Relaxed structures from a DFT study of La in place of Hf at the 180° domain wall on (010) in polar orthorhombic (Pca21) HfO2

They can include metastable forms and reference structures, such as a clean host or a free molecule. Learned potentials proposed many of the starting structures, and made any amorphous part.

The defect with the wall at one place (Hf143LaO288, charge -1), relaxed in r2SCAN+rVV10:
432
Lattice="10.0866 5.2312 0 0 10.4624 0 -0.0006 0.0002 45.3435" pbc="T T T"
O 1.253 1.064 -0.002
O 1.256 3.764 -0.001
O 6.299 3.764 -0.001
O 3.777 4.081 -0.002
O 1.253 6.295 -0.002
O 6.296 6.295 -0.002
O 3.774 6.781 -0.002
O 8.818 6.781 -0.002
O 1.256 8.995 -0.001
O 6.3 8.995 -0.001
O 3.778 9.312 -0.001
O 8.821 9.312 -0.001
O 6.296 11.526 -0.002
O 3.775 12.012 -0.002
O 8.818 12.012 -0.002
O 8.821 14.543 -0.002
Hf 0.071 2.524 1.211
Hf 2.593 5.32 1.211
Hf 7.636 5.32 1.212
Hf 0.071 7.756 1.211
Hf 5.115 7.755 1.211
Hf 2.593 10.551 1.211
Hf 7.636 10.551 1.211
Hf 5.115 12.987 1.212
O 1.795 1.888 2.231
O 4.317 5.956 2.231
O 9.36 5.956 2.231
O 1.795 7.119 2.231
O 6.839 7.119 2.231
O 4.317 11.187 2.231
O 9.36 11.188 2.231
O 6.839 12.35 2.231
O 4.244 3.375 2.82
O 1.722 4.469 2.82
O 6.765 4.469 2.82
O 4.244 8.606 2.82
O 9.287 8.606 2.82
O 1.722 9.7 2.82
O 6.765 9.7 2.82
O 9.286 13.838 2.819
Hf 2.517 2.764 3.877
Hf 5.039 5.08 3.878
Hf 2.517 7.996 3.877
Hf 7.56 7.996 3.878
Hf 5.039 10.311 3.877
Hf 10.082 10.311 3.877
Hf 7.56 13.227 3.878
Hf 10.082 15.542 3.877
O 1.274 1.197 4.86
O 1.274 6.428 4.86
O 6.318 6.428 4.861
O 3.796 6.647 4.86
O 8.839 6.647 4.861
O 6.318 11.659 4.861
O 3.796 11.878 4.86
O 8.839 11.878 4.86
O 1.27 3.822 5.231
O 6.314 3.822 5.232
O 3.792 4.022 5.232
O 1.27 9.053 5.231
O 6.314 9.053 5.232
O 3.792 9.253 5.232
O 8.835 9.253 5.232
O 8.835 14.485 5.232
Hf 0.012 2.452 6.223
Hf 2.533 5.392 6.223
Hf 7.577 5.392 6.224
Hf 0.012 7.683 6.223
Hf 5.055 7.683 6.223
Hf 2.533 10.623 6.223
Hf 7.577 10.623 6.224
Hf 5.055 12.914 6.223
O 1.828 1.918 7.205
O 4.349 5.926 7.207
O 9.392 5.926 7.206
O 1.828 7.149 7.205
O 6.87 7.148 7.207
O 4.349 11.157 7.206
O 9.393 11.157 7.206
O 6.87 12.38 7.207
O 4.346 3.313 7.905
O 1.824 4.53 7.904
O 6.868 4.531 7.906
O 4.347 8.544 7.905
O 9.389 8.544 7.906
O 1.824 9.761 7.904
O 6.868 9.762 7.906
O 9.389 13.775 7.905
Hf 2.533 2.776 8.901
Hf 0.011 5.068 8.902
Hf 5.055 5.068 8.902
Hf 2.534 8.006 8.901
Hf 7.577 8.006 8.903
Hf 0.011 10.299 8.901
Hf 5.055 10.299 8.902
Hf 7.576 13.238 8.902
O 1.277 1.206 9.877
O 1.278 6.436 9.877
O 6.322 6.436 9.882
O 3.8 6.638 9.879
O 8.843 6.638 9.88
O 6.321 11.668 9.88
O 3.8 11.87 9.878
O 8.842 11.869 9.879
O 1.271 3.815 10.25
O 1.27 9.046 10.248
O 6.315 3.814 10.253
O 3.793 4.029 10.252
O 6.315 9.045 10.253
O 3.793 9.26 10.251
O 8.836 9.259 10.252
O 8.836 14.491 10.251
Hf 0.001 2.463 11.248
Hf 2.521 5.38 11.247
Hf 7.565 5.379 11.249
Hf 0.001 7.694 11.246
Hf 5.043 7.693 11.247
Hf 2.522 10.612 11.245
Hf 7.565 10.611 11.248
Hf 5.042 12.926 11.249
O 1.74 1.863 12.282
O 4.255 5.985 12.292
O 9.302 5.982 12.289
O 1.738 7.093 12.283
O 6.777 7.088 12.294
O 4.257 11.215 12.288
O 9.303 11.211 12.285
O 6.778 12.321 12.291
O 4.321 3.342 12.885
O 1.794 4.502 12.881
O 6.84 4.504 12.887
O 4.323 8.574 12.882
O 9.362 8.566 12.886
O 1.796 9.734 12.876
O 6.845 9.734 12.886
O 9.359 13.799 12.881
Hf 2.593 2.704 13.914
Hf 0.07 5.139 13.914
Hf 5.117 5.144 13.919
Hf 2.6 7.934 13.91
Hf 7.638 7.932 13.918
Hf 0.073 10.367 13.913
Hf 5.118 10.375 13.915
Hf 7.635 13.165 13.919
O 1.284 1.151 15.088
O 1.248 3.681 15.118
O 6.289 3.682 15.122
O 3.768 4.17 15.116
O 1.282 6.376 15.094
O 6.321 6.378 15.12
O 3.803 6.702 15.107
O 8.842 6.691 15.114
O 1.252 8.908 15.105
O 6.293 8.912 15.118
O 3.771 9.401 15.114
O 8.813 9.393 15.119
O 6.324 11.61 15.111
O 3.803 11.933 15.107
O 8.845 11.925 15.105
O 8.809 14.623 15.111
Hf 4.96 2.707 16.348
Hf 2.434 5.142 16.344
Hf 4.966 7.936 16.347
Hf 10.005 7.934 16.345
Hf 2.437 10.377 16.343
Hf 7.488 10.37 16.347
Hf 10.012 13.17 16.341
Hf 7.492 5.135 16.353
O 3.239 3.342 17.341
O 3.238 8.576 17.335
O 0.687 9.757 17.304
O 8.288 13.799 17.349
O 0.717 4.492 17.353
O 5.772 4.5 17.364
O 8.284 8.568 17.357
O 5.77 9.733 17.355
O 0.822 1.841 17.918
O 3.356 5.985 17.927
O 0.839 7.054 17.902
O 3.347 11.226 17.932
O 8.385 11.23 17.934
O 5.863 12.312 17.936
O 8.364 5.992 17.956
O 5.849 7.091 17.954
Hf 0.026 0.142 19.011
Hf 2.539 2.465 19.006
Hf 0.017 5.385 19.006
Hf 5.062 5.384 19.02
Hf 2.561 7.679 18.993
Hf 7.582 7.694 19.026
Hf 5.076 10.619 19.012
Hf 7.582 12.924 19.012
O 1.279 9.036 19.831
O 1.266 3.836 19.974
O 6.301 3.817 19.995
O 3.779 4.027 19.979
O 6.313 9.058 19.999
O 3.808 9.245 19.97
O 8.82 9.266 19.976
O 8.826 14.466 19.978
O 1.291 1.228 20.314
O 1.274 6.459 20.345
O 3.805 11.874 20.345
O 6.303 6.458 20.374
O 3.79 6.623 20.375
O 8.84 6.624 20.38
O 6.315 11.682 20.366
O 8.825 11.859 20.358
Hf 0.005 2.813 21.343
Hf 7.539 5.056 21.346
Hf 0.036 8.005 21.308
Hf 2.563 10.303 21.316
Hf 5.031 2.788 21.372
Hf 2.526 5.069 21.365
Hf 5.035 8.021 21.374
Hf 7.569 10.3 21.37
O 0.77 9.755 22.05
O 3.235 3.326 22.342
O 0.671 4.623 22.292
O 5.704 4.554 22.322
O 3.209 8.539 22.33
O 5.738 9.791 22.34
O 8.27 8.566 22.356
O 8.346 13.845 22.414
O 0.797 2.062 22.981
O 7.974 6.003 23.035
O 3.191 5.907 23.078
O 0.689 7.218 23.078
O 5.617 7.22 23.122
O 3.207 11.152 23.054
O 8.255 11.187 23.059
O 5.743 12.398 23.061
La 10.063 5.297 23.968
Hf -0.001 5.406 24.044
Hf 2.527 2.466 24.064
Hf 5.042 5.407 24.051
Hf 2.541 7.665 24.059
Hf 7.521 7.706 24.071
Hf 5.042 10.641 24.058
Hf 7.566 12.908 24.079
O 1.247 3.867 25.001
O 6.26 3.854 25.015
O 3.767 4.016 25.033
O 6.289 9.101 25.043
O 3.786 9.245 25.022
O 8.82 9.245 25.025
O 1.335 8.941 25.18
O 8.714 14.343 25.174
O 1.241 6.419 25.421
O 6.256 6.465 25.446
O 3.759 6.621 25.448
O 6.311 11.703 25.435
O 3.811 11.845 25.414
O 8.823 11.815 25.444
O 1.329 1.337 25.543
O 8.728 6.677 25.502
Hf 5.03 2.786 26.394
Hf 2.506 5.064 26.391
Hf 7.529 5.068 26.425
Hf 5.029 8.025 26.402
Hf 10.083 8.013 26.384
Hf 2.51 10.295 26.404
Hf 7.57 10.293 26.404
Hf 10.062 13.21 26.44
O 3.199 3.297 27.382
O 0.687 4.539 27.392
O 5.709 4.542 27.392
O 3.237 8.55 27.42
O 8.244 8.562 27.411
O 0.671 9.785 27.399
O 5.729 9.783 27.391
O 8.253 13.787 27.479
O 0.638 1.949 28.149
O 3.199 5.917 28.116
O 8.22 5.917 28.141
O 0.698 7.149 28.134
O 5.721 7.163 28.116
O 3.191 11.152 28.119
O 8.257 11.16 28.118
O 5.717 12.393 28.115
Hf 2.494 2.447 29.076
Hf 5.027 5.407 29.088
Hf 10.062 5.403 29.086
Hf 2.519 7.677 29.092
Hf 7.554 7.682 29.086
Hf 5.025 10.635 29.08
Hf 10.077 10.624 29.09
Hf 7.546 12.904 29.111
O 1.25 3.844 30.067
O 6.288 3.845 30.067
O 3.768 4.008 30.059
O 1.253 9.07 30.063
O 6.293 9.076 30.062
O 3.775 9.242 30.072
O 8.816 9.239 30.07
O 8.817 14.473 30.091
O 1.239 1.223 30.474
O 1.243 6.454 30.478
O 6.281 6.46 30.473
O 3.765 6.623 30.47
O 8.8 6.627 30.482
O 6.274 11.681 30.477
O 8.809 11.848 30.479
O 3.756 11.86 30.463
Hf 5.022 2.785 31.418
Hf 2.508 5.062 31.419
Hf 7.548 5.066 31.423
Hf 5.033 8.019 31.42
Hf 10.073 8.014 31.419
Hf 2.507 10.296 31.416
Hf 7.551 10.291 31.422
Hf 10.075 13.249 31.421
O 3.195 3.304 32.411
O 0.677 4.54 32.415
O 5.713 4.541 32.413
O 3.198 8.536 32.413
O 8.241 8.537 32.416
O 0.68 9.771 32.416
O 5.721 9.77 32.416
O 8.239 13.768 32.419
O 0.668 1.93 33.137
O 3.19 5.916 33.136
O 8.233 5.915 33.141
O 0.667 7.163 33.14
O 5.714 7.162 33.137
O 3.193 11.149 33.133
O 8.232 11.146 33.14
O 5.71 12.394 33.136
Hf 2.503 2.445 34.102
Hf 5.026 5.402 34.103
Hf 10.069 5.4 34.103
Hf 2.504 7.677 34.101
Hf 7.548 7.676 34.105
Hf 5.026 10.634 34.102
Hf 10.069 10.633 34.102
Hf 7.547 12.907 34.103
O 1.248 3.84 35.078
O 6.29 3.841 35.078
O 3.769 4.006 35.077
O 1.248 9.071 35.079
O 6.291 9.072 35.079
O 3.769 9.238 35.077
O 8.813 9.237 35.079
O 8.813 14.468 35.08
O 1.24 1.222 35.482
O 1.24 6.453 35.483
O 6.283 6.454 35.483
O 3.761 6.625 35.482
O 8.805 6.624 35.484
O 6.282 11.684 35.483
O 3.761 11.856 35.482
O 8.804 11.855 35.484
Hf 5.029 2.784 36.434
Hf 2.507 5.063 36.433
Hf 7.551 5.063 36.434
Hf 5.029 8.015 36.434
Hf 10.073 8.015 36.434
Hf 2.508 10.294 36.434
Hf 7.551 10.294 36.434
Hf 10.073 13.245 36.434
O 3.205 3.31 37.429
O 0.684 4.536 37.43
O 5.726 4.536 37.429
O 3.205 8.541 37.429
O 8.249 8.542 37.43
O 0.684 9.767 37.43
O 5.727 9.767 37.43
O 8.248 13.773 37.43
O 0.673 1.926 38.141
O 3.194 5.92 38.141
O 8.237 5.92 38.142
O 0.672 7.157 38.142
O 5.715 7.157 38.141
O 3.194 11.152 38.141
O 8.237 11.151 38.142
O 5.715 12.389 38.141
Hf 2.498 2.451 39.115
Hf 5.019 5.396 39.114
Hf 10.062 5.395 39.115
Hf 2.498 7.682 39.114
Hf 7.541 7.682 39.115
Hf 5.019 10.627 39.114
Hf 10.062 10.627 39.115
Hf 7.541 12.913 39.115
O 1.241 3.825 40.107
O 6.284 3.826 40.107
O 3.763 4.021 40.106
O 1.241 9.056 40.107
O 6.284 9.057 40.107
O 3.763 9.252 40.107
O 8.806 9.252 40.107
O 8.806 14.483 40.107
O 1.235 1.199 40.481
O 1.235 6.43 40.481
O 6.278 6.431 40.481
O 3.757 6.647 40.481
O 8.8 6.647 40.481
O 6.278 11.662 40.481
O 3.756 11.878 40.481
O 8.8 11.878 40.481
Hf 5.037 2.766 41.459
Hf 2.515 5.08 41.459
Hf 7.558 5.08 41.459
Hf 5.037 7.997 41.459
Hf 10.08 7.997 41.459
Hf 2.515 10.311 41.459
Hf 7.558 10.311 41.459
Hf 10.08 13.229 41.459
O 3.31 3.377 42.52
O 0.788 4.47 42.52
O 5.832 4.469 42.52
O 3.31 8.608 42.52
O 8.353 8.608 42.52
O 0.788 9.7 42.52
O 5.832 9.7 42.52
O 8.353 13.839 42.52
O 0.711 1.889 43.109
O 3.232 5.956 43.109
O 8.276 5.956 43.109
O 0.711 7.121 43.109
O 5.754 7.121 43.109
O 3.232 11.187 43.109
O 8.276 11.187 43.109
O 5.754 12.352 43.109
Hf 2.436 2.524 44.125
Hf 4.957 5.321 44.125
Hf 10 5.321 44.125
Hf 2.436 7.755 44.125
Hf 7.479 7.755 44.125
Hf 4.957 10.552 44.125
Hf 10 10.552 44.125
Hf 7.479 12.987 44.125

The defect with the wall at one place (Hf143LaO288, charge -1), relaxed in r2SCAN+rVV10:
432
Lattice="10.0866 5.2312 0 0 10.4624 0 -0.0006 0.0002 45.3435" pbc="T T T"
O 1.259 3.761 0.003
O 6.303 3.761 0.003
O 3.777 6.777 -0.001
O 8.821 6.777 -0.001
O 1.259 8.992 0.003
O 6.302 8.992 0.003
O 3.777 12.008 -0.001
O 8.821 12.008 -0.001
Hf 0.078 2.516 1.211
Hf 2.595 5.313 1.209
Hf 7.639 5.313 1.21
Hf 0.078 7.747 1.211
Hf 5.121 7.747 1.211
Hf 2.595 10.544 1.209
Hf 7.639 10.544 1.21
Hf 5.121 12.978 1.211
O 1.802 1.878 2.229
O 4.325 5.943 2.227
O 9.369 5.943 2.227
O 1.802 7.109 2.229
O 6.845 7.109 2.229
O 4.325 11.174 2.227
O 9.369 11.174 2.227
O 6.845 12.341 2.229
O 4.251 3.363 2.82
O 1.73 4.459 2.819
O 6.774 4.459 2.82
O 4.251 8.594 2.82
O 9.294 8.594 2.82
O 1.73 9.69 2.819
O 6.774 9.69 2.82
O 9.294 13.825 2.819
Hf 2.523 2.754 3.877
Hf 0.001 5.067 3.875
Hf 5.045 5.068 3.876
Hf 2.523 7.985 3.877
Hf 7.567 7.985 3.877
Hf 0.001 10.299 3.875
Hf 5.045 10.299 3.876
Hf 7.567 13.216 3.877
O 1.282 1.186 4.856
O 1.282 6.417 4.855
O 6.325 6.417 4.856
O 3.803 6.633 4.856
O 8.846 6.633 4.856
O 6.325 11.648 4.856
O 3.803 11.864 4.856
O 8.846 11.864 4.856
O 1.277 3.812 5.231
O 6.32 3.812 5.231
O 3.799 4.007 5.231
O 1.277 9.043 5.231
O 6.321 9.043 5.232
O 3.799 9.238 5.231
O 8.843 9.238 5.231
O 8.842 14.469 5.231
Hf 0.021 2.436 6.219
Hf 2.542 5.381 6.22
Hf 7.586 5.381 6.22
Hf 0.021 7.667 6.219
Hf 5.064 7.667 6.22
Hf 2.542 10.612 6.22
Hf 7.586 10.612 6.22
Hf 5.064 12.898 6.219
O 1.847 1.91 7.195
O 4.368 5.905 7.196
O 9.412 5.905 7.195
O 1.847 7.141 7.195
O 6.889 7.141 7.197
O 4.369 11.136 7.195
O 9.412 11.136 7.195
O 6.89 12.372 7.195
O 4.36 3.294 7.907
O 1.839 4.519 7.906
O 6.882 4.52 7.907
O 4.361 8.525 7.907
O 9.403 8.525 7.907
O 1.84 9.751 7.906
O 6.883 9.751 7.908
O 9.403 13.756 7.906
Hf 2.538 2.766 8.9
Hf 0.016 5.046 8.899
Hf 5.059 5.046 8.9
Hf 2.538 7.996 8.9
Hf 7.581 7.997 8.901
Hf 0.015 10.277 8.899
Hf 5.06 10.277 8.9
Hf 7.581 13.228 8.9
O 1.283 1.203 9.853
O 1.285 6.433 9.853
O 6.328 6.433 9.857
O 3.806 6.606 9.856
O 8.848 6.607 9.854
O 6.327 11.665 9.855
O 3.806 11.839 9.853
O 8.848 11.838 9.855
O 1.277 3.821 10.256
O 6.32 3.819 10.258
O 3.8 3.99 10.258
O 1.277 9.05 10.254
O 6.321 9.051 10.259
O 3.8 9.219 10.258
O 8.843 9.22 10.258
O 8.842 14.452 10.255
Hf 0.021 2.428 11.23
Hf 2.541 5.38 11.231
Hf 7.585 5.379 11.233
Hf 0.02 7.659 11.23
Hf 5.064 7.657 11.232
Hf 2.542 10.612 11.229
Hf 7.585 10.612 11.233
Hf 5.062 12.889 11.232
O 1.853 1.908 12.2
O 4.366 5.903 12.211
O 9.413 5.902 12.202
O 1.847 7.135 12.203
O 6.891 7.134 12.21
O 4.373 11.13 12.203
O 9.413 11.132 12.205
O 6.888 12.366 12.207
O 4.37 3.29 12.918
O 1.848 4.515 12.915
O 6.889 4.516 12.918
O 4.377 8.518 12.919
O 9.416 8.517 12.919
O 1.852 9.744 12.908
O 6.899 9.747 12.92
O 9.407 13.75 12.91
Hf 2.547 2.758 13.911
Hf 0.027 5.046 13.912
Hf 5.071 5.044 13.915
Hf 2.554 7.984 13.908
Hf 7.599 7.985 13.915
Hf 0.026 10.276 13.906
Hf 5.077 10.28 13.91
Hf 7.59 13.22 13.914
O 1.292 1.192 14.859
O 1.299 6.412 14.876
O 6.341 6.411 14.891
O 3.818 6.609 14.895
O 8.861 6.616 14.887
O 6.342 11.649 14.885
O 8.861 11.847 14.885
O 3.826 11.852 14.873
O 1.281 9.02 15.231
O 8.848 14.471 15.246
O 1.283 3.801 15.258
O 6.329 3.793 15.264
O 3.807 4.008 15.266
O 6.334 9.027 15.26
O 3.813 9.235 15.255
O 8.853 9.237 15.264
Hf 5.074 7.669 16.248
Hf 2.539 10.603 16.229
Hf 0.019 2.442 16.267
Hf 2.526 5.352 16.259
Hf 7.59 5.355 16.268
Hf 0.015 7.676 16.251
Hf 7.585 10.593 16.258
Hf 5.054 12.906 16.267
O 1.789 1.866 17.242
O 9.337 5.95 17.286
O 4.239 5.989 17.333
O 1.736 7.052 17.288
O 6.811 7.072 17.294
O 4.271 11.194 17.299
O 9.32 11.183 17.296
O 6.787 12.29 17.299
O 1.812 9.682 17.81
O 4.337 3.32 17.903
O 1.804 4.476 17.906
O 6.833 4.484 17.896
O 9.386 8.533 17.915
O 4.375 8.558 17.884
O 6.871 9.705 17.898
O 9.334 13.77 17.859
Hf 2.581 2.674 18.938
Hf 0.087 5.12 18.932
Hf 5.118 5.118 18.932
Hf 2.657 7.889 18.879
Hf 7.641 7.916 18.948
Hf 0.119 10.314 18.904
Hf 5.162 10.361 18.911
Hf 7.632 13.147 18.936
O 1.383 1.106 19.93
O 1.271 8.826 19.982
O 3.761 4.154 20.128
O 1.282 6.347 20.132
O 6.346 6.384 20.083
O 3.798 9.389 20.097
O 8.794 9.412 20.128
O 6.346 11.613 20.086
O 8.843 11.935 20.147
O 8.82 14.593 20.104
O 1.246 3.657 20.166
O 6.298 3.679 20.154
O 3.81 6.69 20.174
O 8.883 6.698 20.154
O 6.311 8.915 20.163
O 3.833 11.951 20.175
Hf 7.5 5.148 21.314
Hf 2.508 10.422 21.301
Hf 10.058 13.186 21.324
Hf 4.947 2.753 21.399
Hf 2.45 5.141 21.369
Hf 4.937 7.985 21.393
Hf 9.935 8.02 21.407
Hf 7.487 10.417 21.372
O 0.756 9.789 22.028
O 3.285 3.412 22.43
O 0.688 4.619 22.357
O 5.763 4.588 22.365
O 3.215 8.616 22.377
O 8.279 8.705 22.443
O 5.739 9.807 22.37
O 8.386 13.938 22.48
O 0.916 1.986 22.851
O 8.147 6.193 22.868
O 3.261 6.006 23.006
O 0.761 7.202 23.032
O 3.309 11.252 22.981
O 8.346 11.306 22.979
O 5.848 12.368 22.984
O 5.692 7.202 23.073
La 10.042 5.294 23.941
Hf 5.018 5.408 24.04
Hf 10.068 10.651 24.048
Hf 2.519 2.498 24.064
Hf 2.536 7.705 24.058
Hf 7.51 7.746 24.072
Hf 5.037 10.654 24.052
Hf 7.569 12.957 24.07
O 1.217 3.86 25.007
O 6.234 3.855 25.023
O 3.767 9.289 25.034
O 8.795 9.289 25.049
O 3.741 4.059 25.058
O 6.267 9.108 25.057
O 1.313 8.952 25.185
O 8.695 14.388 25.199
O 1.224 6.428 25.414
O 6.24 6.465 25.422
O 3.74 6.656 25.44
O 6.292 11.715 25.42
O 3.791 11.882 25.398
O 8.8 11.853 25.435
O 1.302 1.34 25.524
O 8.706 6.703 25.477
Hf 5.011 2.801 26.4
Hf 2.482 5.088 26.401
Hf 7.505 5.092 26.435
Hf 5.01 8.039 26.407
Hf 10.06 8.022 26.389
Hf 2.485 10.319 26.405
Hf 7.545 10.322 26.413
Hf 10.042 13.229 26.447
O 3.185 3.317 27.392
O 0.673 4.55 27.399
O 5.697 4.554 27.401
O 3.225 8.569 27.424
O 8.228 8.579 27.417
O 0.664 9.796 27.411
O 5.716 9.797 27.401
O 8.242 13.806 27.492
O 0.632 1.959 28.146
O 3.193 5.937 28.115
O 8.219 5.939 28.137
O 0.691 7.16 28.132
O 5.717 7.171 28.108
O 3.186 11.172 28.115
O 8.252 11.18 28.119
O 5.713 12.404 28.113
Hf 2.482 2.463 29.078
Hf 5.014 5.421 29.093
Hf 10.051 5.417 29.092
Hf 2.507 7.695 29.093
Hf 7.543 7.699 29.088
Hf 10.065 10.638 29.093
Hf 5.011 10.651 29.084
Hf 7.534 12.92 29.117
O 1.237 3.857 30.072
O 6.275 3.858 30.071
O 3.755 4.024 30.064
O 1.24 9.083 30.068
O 6.28 9.088 30.066
O 3.763 9.258 30.075
O 8.804 9.254 30.075
O 8.805 14.489 30.097
O 1.226 1.235 30.477
O 1.232 6.468 30.48
O 6.269 6.473 30.473
O 3.753 6.64 30.471
O 8.788 6.642 30.484
O 6.262 11.693 30.48
O 3.743 11.875 30.465
O 8.797 11.863 30.483
Hf 5.01 2.797 31.422
Hf 2.495 5.076 31.422
Hf 7.536 5.08 31.427
Hf 5.021 8.032 31.424
Hf 10.062 8.026 31.423
Hf 2.495 10.309 31.42
Hf 7.539 10.305 31.425
Hf 10.064 13.262 31.425
O 3.183 3.317 32.414
O 0.666 4.553 32.418
O 5.703 4.553 32.416
O 3.188 8.548 32.416
O 8.23 8.549 32.419
O 0.671 9.783 32.42
O 5.711 9.782 32.419
O 8.228 13.78 32.422
O 0.659 1.941 33.14
O 3.183 5.928 33.138
O 8.225 5.926 33.144
O 0.658 7.174 33.143
O 5.705 7.173 33.139
O 3.185 11.16 33.136
O 8.223 11.157 33.142
O 5.701 12.406 33.139
Hf 2.495 2.455 34.105
Hf 5.018 5.413 34.106
Hf 10.061 5.411 34.107
Hf 2.496 7.687 34.104
Hf 7.54 7.687 34.107
Hf 5.018 10.645 34.106
Hf 10.061 10.643 34.106
Hf 7.539 12.918 34.106
O 1.24 3.85 35.08
O 6.283 3.851 35.079
O 3.761 4.016 35.078
O 1.24 9.081 35.081
O 6.283 9.082 35.08
O 3.762 9.248 35.079
O 8.805 9.246 35.081
O 8.806 14.478 35.082
O 1.233 1.232 35.484
O 1.233 6.463 35.485
O 6.276 6.464 35.485
O 3.754 6.634 35.484
O 8.798 6.634 35.487
O 6.275 11.694 35.485
O 3.753 11.865 35.484
O 8.797 11.864 35.486
Hf 5.022 2.792 36.436
Hf 2.501 5.072 36.435
Hf 7.544 5.072 36.436
Hf 5.023 8.024 36.436
Hf 10.066 8.023 36.437
Hf 2.501 10.303 36.436
Hf 7.544 10.303 36.436
Hf 10.066 13.254 36.437
O 3.198 3.318 37.43
O 0.678 4.544 37.431
O 5.72 4.544 37.43
O 3.199 8.549 37.43
O 8.242 8.549 37.431
O 0.678 9.775 37.431
O 5.721 9.775 37.431
O 8.242 13.78 37.431
O 0.668 1.933 38.143
O 3.19 5.927 38.142
O 8.233 5.927 38.143
O 0.667 7.165 38.143
O 5.711 7.165 38.143
O 3.19 11.158 38.142
O 8.233 11.158 38.143
O 5.711 12.396 38.143
Hf 2.495 2.457 39.116
Hf 5.016 5.402 39.117
Hf 10.059 5.402 39.117
Hf 2.495 7.688 39.116
Hf 7.538 7.688 39.116
Hf 5.016 10.633 39.117
Hf 10.059 10.633 39.117
Hf 7.538 12.919 39.116
O 1.238 3.831 40.107
O 6.282 3.831 40.107
O 3.761 4.025 40.106
O 1.239 9.062 40.107
O 6.282 9.062 40.107
O 3.761 9.257 40.106
O 8.804 9.257 40.107
O 8.804 14.488 40.107
O 1.233 1.205 40.482
O 1.233 6.436 40.482
O 6.277 6.436 40.482
O 3.755 6.652 40.482
O 8.798 6.652 40.482
O 6.277 11.667 40.482
O 3.755 11.883 40.482
O 8.798 11.883 40.482
Hf 5.035 2.77 41.46
Hf 2.514 5.084 41.459
Hf 7.557 5.084 41.459
Hf 5.035 8.001 41.46
Hf 10.079 8.001 41.461
Hf 2.514 10.315 41.459
Hf 7.557 10.315 41.459
Hf 10.079 13.233 41.461
O 3.308 3.38 42.519
O 0.787 4.474 42.519
O 5.83 4.474 42.519
O 3.308 8.611 42.519
O 8.351 8.611 42.519
O 0.787 9.705 42.519
O 5.831 9.705 42.519
O 8.351 13.842 42.519
O 0.71 1.894 43.11
O 3.234 5.96 43.108
O 8.277 5.959 43.108
O 0.71 7.126 43.11
O 5.754 7.126 43.11
O 3.233 11.191 43.108
O 8.277 11.191 43.108
O 5.754 12.357 43.11
Hf 2.44 2.524 44.126
Hf 4.957 5.322 44.124
Hf 10 5.322 44.124
Hf 2.44 7.755 44.126
Hf 7.483 7.756 44.126
Hf 4.957 10.553 44.124
Hf 10 10.553 44.124
Hf 7.483 12.987 44.126
O 1.257 1.061 45.338
O 3.779 4.077 45.336
O 1.257 6.292 45.338
O 6.3 6.292 45.338
O 3.779 9.308 45.336
O 8.822 9.308 45.336
O 6.3 11.523 45.338
O 8.822 14.539 45.336
